Relaxed structures from a DFT study of the step SiCl2(g) + Cl* → SiCl3* (at a surface Ge atom next to Si) on Cl-covered Si(001)-2×1

They can include metastable forms, forms that only their symmetry keeps from distorting, and reference structures, such as a clean host or a free molecule. Many lattices were held, and may come from another functional. Learned potentials proposed many of the starting structures, and made any amorphous part.

A slab (18 Cl, 1 Ge, 32 H and 112 Si atoms), relaxed in r2SCAN+rVV10 with the first 64 atoms held:
163
Lattice="15.3748 0 0 0 15.3748 0 0 0 23" pbc="T T F"
H 1.922 0.789 4.75
H 5.766 0.789 4.75
H 9.609 0.789 4.75
H 13.453 0.789 4.75
H 1.922 3.055 4.75
H 5.766 3.055 4.75
H 9.609 3.055 4.75
H 13.453 3.055 4.75
H 1.922 4.633 4.75
H 5.766 4.633 4.75
H 9.609 4.633 4.75
H 13.453 4.633 4.75
H 1.922 6.899 4.75
H 5.766 6.899 4.75
H 9.609 6.899 4.75
H 13.453 6.899 4.75
H 1.922 8.476 4.75
H 5.766 8.476 4.75
H 9.609 8.476 4.75
H 13.453 8.476 4.75
H 1.922 10.742 4.75
H 5.766 10.742 4.75
H 9.609 10.742 4.75
H 13.453 10.742 4.75
H 1.922 12.32 4.75
H 5.766 12.32 4.75
H 9.609 12.32 4.75
H 13.453 12.32 4.75
H 1.922 14.586 4.75
H 5.766 14.586 4.75
H 9.609 14.586 4.75
H 13.453 14.586 4.75
Si 1.922 1.922 5.718
Si 5.766 1.922 5.718
Si 9.609 1.922 5.718
Si 13.453 1.922 5.718
Si 1.922 5.766 5.718
Si 5.766 5.766 5.718
Si 9.609 5.766 5.718
Si 13.453 5.766 5.718
Si 1.922 9.609 5.718
Si 5.766 9.609 5.718
Si 9.609 9.609 5.718
Si 13.453 9.609 5.718
Si 1.922 13.453 5.718
Si 5.766 13.453 5.718
Si 9.609 13.453 5.718
Si 13.453 13.453 5.718
Si 0 1.922 7.077
Si 3.844 1.922 7.077
Si 7.687 1.922 7.077
Si 11.531 1.922 7.077
Si 0 5.766 7.077
Si 3.844 5.766 7.077
Si 7.687 5.766 7.077
Si 11.531 5.766 7.077
Si 0 9.609 7.077
Si 3.844 9.609 7.077
Si 7.687 9.609 7.077
Si 11.531 9.609 7.077
Si 0 13.453 7.077
Si 3.844 13.453 7.077
Si 7.687 13.453 7.077
Si 11.531 13.453 7.077
Si 3.874 0 8.429
Si 7.656 0 8.428
Si 11.57 -0.001 8.421
Si 15.349 0 8.427
Si 3.88 3.847 8.439
Si 7.654 3.846 8.439
Si 11.558 3.843 8.429
Si 15.353 3.847 8.436
Si 3.879 7.686 8.443
Si 7.65 7.685 8.44
Si 11.547 7.687 8.439
Si 15.35 7.686 8.433
Si 3.875 11.529 8.433
Si 7.653 11.53 8.433
Si 11.556 11.53 8.428
Si 15.343 11.533 8.427
Si 1.923 0.003 9.707
Si 9.61 3.844 9.713
Si 1.932 3.854 9.723
Si 1.926 7.685 9.722
Si 9.592 7.677 9.732
Si 1.919 11.535 9.705
Si 9.605 11.522 9.709
Si 9.619 15.37 9.688
Si 5.763 0.004 9.861
Si 13.451 3.839 9.853
Si 5.766 3.86 9.888
Si 5.768 7.677 9.895
Si 13.45 7.691 9.853
Si 5.765 11.522 9.873
Si 13.449 11.538 9.853
Si 13.459 15.371 9.852
Si 1.926 1.923 11.029
Si 9.624 1.908 11.009
Si 1.911 9.618 11.027
Si 9.582 9.609 11.045
Si 1.921 13.456 11.026
Si 9.622 13.455 11.007
Si 1.942 5.771 11.063
Si 9.588 5.75 11.059
Si 13.459 1.913 11.243
Si 13.444 5.765 11.235
Si 13.441 9.619 11.239
Si 5.764 1.925 11.26
Si 5.77 5.767 11.329
Si 5.763 9.604 11.289
Si 5.762 13.455 11.251
Si 13.459 13.456 11.252
Si 0.089 1.915 12.498
Si 3.749 1.924 12.516
Si 7.796 1.906 12.477
Si 11.453 1.909 12.491
Si 0.069 5.758 12.487
Si 11.445 5.771 12.498
Si 0.07 9.628 12.493
Si 3.731 9.615 12.516
Si 11.432 9.619 12.489
Si 0.094 13.454 12.508
Si 3.749 13.458 12.503
Si 7.79 13.467 12.469
Si 11.445 13.463 12.495
Si 7.795 5.741 12.592
Si 3.749 5.782 12.6
Si 7.774 9.628 12.561
Si 0.71 0.001 13.719
Si 3.129 0 13.722
Si 10.818 0.001 13.717
Si 0.676 3.842 13.709
Si 3.089 3.825 13.744
Si 8.463 3.771 13.73
Si 10.869 3.837 13.696
Si 0.636 7.69 13.685
Si 3.037 7.731 13.749
Si 10.886 7.701 13.731
Si 0.71 11.534 13.725
Si 3.13 11.543 13.722
Si 10.833 11.542 13.701
Si 8.421 11.58 13.707
Si 8.4 15.368 13.703
Ge 8.428 7.702 13.85
Cl 0.002 0.002 15.65
Cl 11.594 3.849 15.621
Cl 15.339 3.842 15.637
Cl 11.763 7.748 15.589
Cl 15.298 7.681 15.612
Cl 11.537 11.536 15.634
Cl 3.866 11.58 15.643
Cl 7.655 15.306 15.617
Cl 11.513 0.002 15.652
Cl 7.965 3.413 15.693
Cl 3.667 3.706 15.717
Cl 6.014 6.003 15.733
Cl 0.009 11.53 15.658
Cl 7.794 11.731 15.655
Cl 3.827 15.356 15.656
Cl 3.431 7.955 15.754
Si 7.533 7.332 16.036
Cl 6.74 8.912 17.027
Cl 8.934 6.474 17.232

A slab (18 Cl, 1 Ge, 32 H and 112 Si atoms), relaxed in rev-vdW-DF2 with the first 64 atoms held:
163
Lattice="15.3748 0 0 0 15.3748 0 0 0 23" pbc="T T F"
H 1.922 0.789 4.75
H 5.766 0.789 4.75
H 9.609 0.789 4.75
H 13.453 0.789 4.75
H 1.922 3.055 4.75
H 5.766 3.055 4.75
H 9.609 3.055 4.75
H 13.453 3.055 4.75
H 1.922 4.633 4.75
H 5.766 4.633 4.75
H 9.609 4.633 4.75
H 13.453 4.633 4.75
H 1.922 6.899 4.75
H 5.766 6.899 4.75
H 9.609 6.899 4.75
H 13.453 6.899 4.75
H 1.922 8.476 4.75
H 5.766 8.476 4.75
H 9.609 8.476 4.75
H 13.453 8.476 4.75
H 1.922 10.742 4.75
H 5.766 10.742 4.75
H 9.609 10.742 4.75
H 13.453 10.742 4.75
H 1.922 12.32 4.75
H 5.766 12.32 4.75
H 9.609 12.32 4.75
H 13.453 12.32 4.75
H 1.922 14.586 4.75
H 5.766 14.586 4.75
H 9.609 14.586 4.75
H 13.453 14.586 4.75
Si 1.922 1.922 5.718
Si 5.766 1.922 5.718
Si 9.609 1.922 5.718
Si 13.453 1.922 5.718
Si 1.922 5.766 5.718
Si 5.766 5.766 5.718
Si 9.609 5.766 5.718
Si 13.453 5.766 5.718
Si 1.922 9.609 5.718
Si 5.766 9.609 5.718
Si 9.609 9.609 5.718
Si 13.453 9.609 5.718
Si 1.922 13.453 5.718
Si 5.766 13.453 5.718
Si 9.609 13.453 5.718
Si 13.453 13.453 5.718
Si 0 1.922 7.077
Si 3.844 1.922 7.077
Si 7.687 1.922 7.077
Si 11.531 1.922 7.077
Si 0 5.766 7.077
Si 3.844 5.766 7.077
Si 7.687 5.766 7.077
Si 11.531 5.766 7.077
Si 0 9.609 7.077
Si 3.844 9.609 7.077
Si 7.687 9.609 7.077
Si 11.531 9.609 7.077
Si 0 13.453 7.077
Si 3.844 13.453 7.077
Si 7.687 13.453 7.077
Si 11.531 13.453 7.077
Si 3.874 0 8.44
Si 7.657 0 8.44
Si 11.57 -0.001 8.432
Si 15.35 0 8.438
Si 3.88 3.847 8.45
Si 11.558 3.843 8.44
Si 15.355 3.846 8.448
Si 15.351 7.686 8.445
Si 3.875 11.529 8.444
Si 7.654 11.53 8.444
Si 11.556 11.53 8.439
Si 15.344 11.533 8.439
Si 7.655 3.847 8.451
Si 3.879 7.686 8.455
Si 7.651 7.685 8.451
Si 11.546 7.687 8.451
Si 1.923 0.003 9.73
Si 9.611 3.845 9.737
Si 1.933 3.855 9.747
Si 1.926 7.684 9.747
Si 1.92 11.535 9.728
Si 9.606 11.522 9.732
Si 9.62 15.37 9.71
Si 9.592 7.677 9.756
Si 5.763 0.005 9.879
Si 13.451 3.838 9.871
Si 5.765 3.861 9.907
Si 5.768 7.676 9.914
Si 13.451 7.692 9.871
Si 5.765 11.522 9.891
Si 13.449 11.54 9.871
Si 13.46 15.371 9.871
Si 9.625 1.908 11.043
Si 9.624 13.456 11.041
Si 1.926 1.923 11.064
Si 1.944 5.771 11.101
Si 9.587 5.75 11.096
Si 1.911 9.618 11.062
Si 9.583 9.609 11.08
Si 1.921 13.456 11.06
Si 5.764 1.925 11.287
Si 13.459 1.913 11.269
Si 13.444 5.765 11.259
Si 5.762 9.604 11.315
Si 13.443 9.621 11.264
Si 5.762 13.456 11.276
Si 13.459 13.457 11.28
Si 5.769 5.768 11.358
Si 0.084 1.915 12.54
Si 7.792 1.906 12.516
Si 11.457 1.909 12.533
Si 0.064 5.757 12.526
Si 11.451 5.771 12.54
Si 0.065 9.63 12.534
Si 11.44 9.621 12.529
Si 3.754 13.459 12.543
Si 7.786 13.469 12.507
Si 11.45 13.465 12.538
Si 3.753 1.926 12.557
Si 7.789 5.744 12.637
Si 3.755 5.784 12.649
Si 3.736 9.615 12.558
Si 7.769 9.631 12.601
Si 0.09 13.454 12.55
Si 10.873 3.838 13.748
Si 0.629 7.69 13.733
Si 0.707 0.001 13.77
Si 3.133 0 13.773
Si 10.82 0.002 13.768
Si 0.669 3.842 13.76
Si 3.089 3.824 13.796
Si 8.459 3.771 13.78
Si 3.036 7.734 13.802
Si 10.896 7.703 13.78
Si 0.707 11.534 13.777
Si 3.136 11.545 13.771
Si 10.838 11.543 13.751
Si 8.419 11.582 13.753
Si 8.395 15.368 13.752
Ge 8.429 7.707 13.904
Cl 11.529 0.001 15.716
Cl 15.365 0.001 15.716
Cl 11.606 3.849 15.687
Cl 15.318 3.841 15.702
Cl 11.776 7.749 15.655
Cl 15.284 7.674 15.675
Cl 11.547 11.536 15.701
Cl 15.372 11.53 15.725
Cl 3.891 11.585 15.703
Cl 7.78 11.734 15.716
Cl 7.633 15.305 15.678
Cl 3.842 15.354 15.721
Cl 7.952 3.397 15.755
Cl 3.669 3.693 15.785
Cl 5.995 5.998 15.767
Cl 3.421 7.969 15.825
Si 7.528 7.331 16.1
Cl 6.725 8.914 17.11
Cl 8.927 6.449 17.307

A slab (18 Cl, 1 Ge, 32 H and 112 Si atoms), relaxed in PBEsol with the first 64 atoms held:
163
Lattice="15.3748 0 0 0 15.3748 0 0 0 23" pbc="T T F"
H 1.922 0.789 4.75
H 5.766 0.789 4.75
H 9.609 0.789 4.75
H 13.453 0.789 4.75
H 1.922 3.055 4.75
H 5.766 3.055 4.75
H 9.609 3.055 4.75
H 13.453 3.055 4.75
H 1.922 4.633 4.75
H 5.766 4.633 4.75
H 9.609 4.633 4.75
H 13.453 4.633 4.75
H 1.922 6.899 4.75
H 5.766 6.899 4.75
H 9.609 6.899 4.75
H 13.453 6.899 4.75
H 1.922 8.476 4.75
H 5.766 8.476 4.75
H 9.609 8.476 4.75
H 13.453 8.476 4.75
H 1.922 10.742 4.75
H 5.766 10.742 4.75
H 9.609 10.742 4.75
H 13.453 10.742 4.75
H 1.922 12.32 4.75
H 5.766 12.32 4.75
H 9.609 12.32 4.75
H 13.453 12.32 4.75
H 1.922 14.586 4.75
H 5.766 14.586 4.75
H 9.609 14.586 4.75
H 13.453 14.586 4.75
Si 1.922 1.922 5.718
Si 5.766 1.922 5.718
Si 9.609 1.922 5.718
Si 13.453 1.922 5.718
Si 1.922 5.766 5.718
Si 5.766 5.766 5.718
Si 9.609 5.766 5.718
Si 13.453 5.766 5.718
Si 1.922 9.609 5.718
Si 5.766 9.609 5.718
Si 9.609 9.609 5.718
Si 13.453 9.609 5.718
Si 1.922 13.453 5.718
Si 5.766 13.453 5.718
Si 9.609 13.453 5.718
Si 13.453 13.453 5.718
Si 0 1.922 7.077
Si 3.844 1.922 7.077
Si 7.687 1.922 7.077
Si 11.531 1.922 7.077
Si 0 5.766 7.077
Si 3.844 5.766 7.077
Si 7.687 5.766 7.077
Si 11.531 5.766 7.077
Si 0 9.609 7.077
Si 3.844 9.609 7.077
Si 7.687 9.609 7.077
Si 11.531 9.609 7.077
Si 0 13.453 7.077
Si 3.844 13.453 7.077
Si 7.687 13.453 7.077
Si 11.531 13.453 7.077
Si 3.875 0 8.428
Si 7.655 0 8.428
Si 11.571 -0.001 8.42
Si 15.348 0 8.426
Si 3.882 3.847 8.438
Si 7.652 3.846 8.439
Si 11.559 3.843 8.428
Si 15.352 3.847 8.436
Si 3.881 7.686 8.443
Si 7.649 7.685 8.439
Si 11.547 7.687 8.44
Si 15.348 7.686 8.433
Si 3.877 11.529 8.433
Si 7.652 11.53 8.432
Si 11.556 11.53 8.428
Si 15.341 11.533 8.427
Si 1.923 0.003 9.707
Si 9.609 3.844 9.714
Si 1.932 3.856 9.723
Si 1.926 7.684 9.721
Si 9.592 7.676 9.733
Si 1.919 11.535 9.704
Si 9.605 11.521 9.709
Si 9.619 15.369 9.687
Si 5.763 0.003 9.859
Si 13.451 3.839 9.852
Si 5.766 3.861 9.886
Si 5.769 7.677 9.894
Si 13.45 7.691 9.851
Si 5.766 11.521 9.873
Si 13.448 11.538 9.851
Si 13.459 15.371 9.85
Si 1.926 1.923 11.031
Si 9.623 1.907 11.012
Si 1.911 9.618 11.028
Si 9.58 9.608 11.049
Si 1.921 13.456 11.028
Si 9.621 13.455 11.01
Si 9.584 5.749 11.065
Si 1.943 5.772 11.067
Si 13.459 1.913 11.238
Si 13.442 5.765 11.231
Si 13.44 9.619 11.235
Si 5.762 13.455 11.247
Si 13.458 13.456 11.247
Si 5.764 1.924 11.254
Si 5.772 5.768 11.324
Si 5.765 9.603 11.286
Si 0.086 1.915 12.496
Si 3.753 1.924 12.512
Si 7.791 1.905 12.475
Si 11.455 1.908 12.488
Si 0.066 5.758 12.485
Si 11.446 5.771 12.497
Si 0.066 9.628 12.489
Si 3.734 9.615 12.512
Si 11.434 9.619 12.489
Si 0.09 13.455 12.504
Si 3.752 13.459 12.502
Si 7.786 13.468 12.469
Si 11.447 13.463 12.493
Si 7.788 5.744 12.598
Si 3.755 5.783 12.595
Si 7.773 9.625 12.563
Si 0.712 0.001 13.713
Si 3.126 0.001 13.716
Si 10.816 0.001 13.711
Si 0.68 3.842 13.704
Si 3.089 3.827 13.734
Si 8.463 3.772 13.724
Si 10.865 3.836 13.691
Si 0.639 7.691 13.68
Si 3.037 7.73 13.741
Si 10.881 7.701 13.729
Si 0.709 11.535 13.717
Si 3.124 11.543 13.715
Si 10.831 11.543 13.697
Si 8.423 11.58 13.703
Si 8.403 15.369 13.7
Ge 8.43 7.701 13.854
Cl 11.582 3.838 15.624
Cl 15.357 3.839 15.643
Cl 11.753 7.746 15.596
Cl 15.311 7.684 15.616
Cl 11.52 11.538 15.641
Cl 7.678 15.314 15.627
Cl 0.017 0.002 15.654
Cl 11.503 -0.001 15.654
Cl 7.97 3.421 15.695
Cl 3.667 3.719 15.714
Cl 6.019 6 15.75
Cl 0.02 11.533 15.659
Cl 3.834 11.577 15.651
Cl 7.804 11.731 15.661
Cl 3.811 15.358 15.66
Cl 3.436 7.945 15.751
Si 7.545 7.332 16.05
Cl 6.758 8.921 17.046
Cl 8.944 6.475 17.258
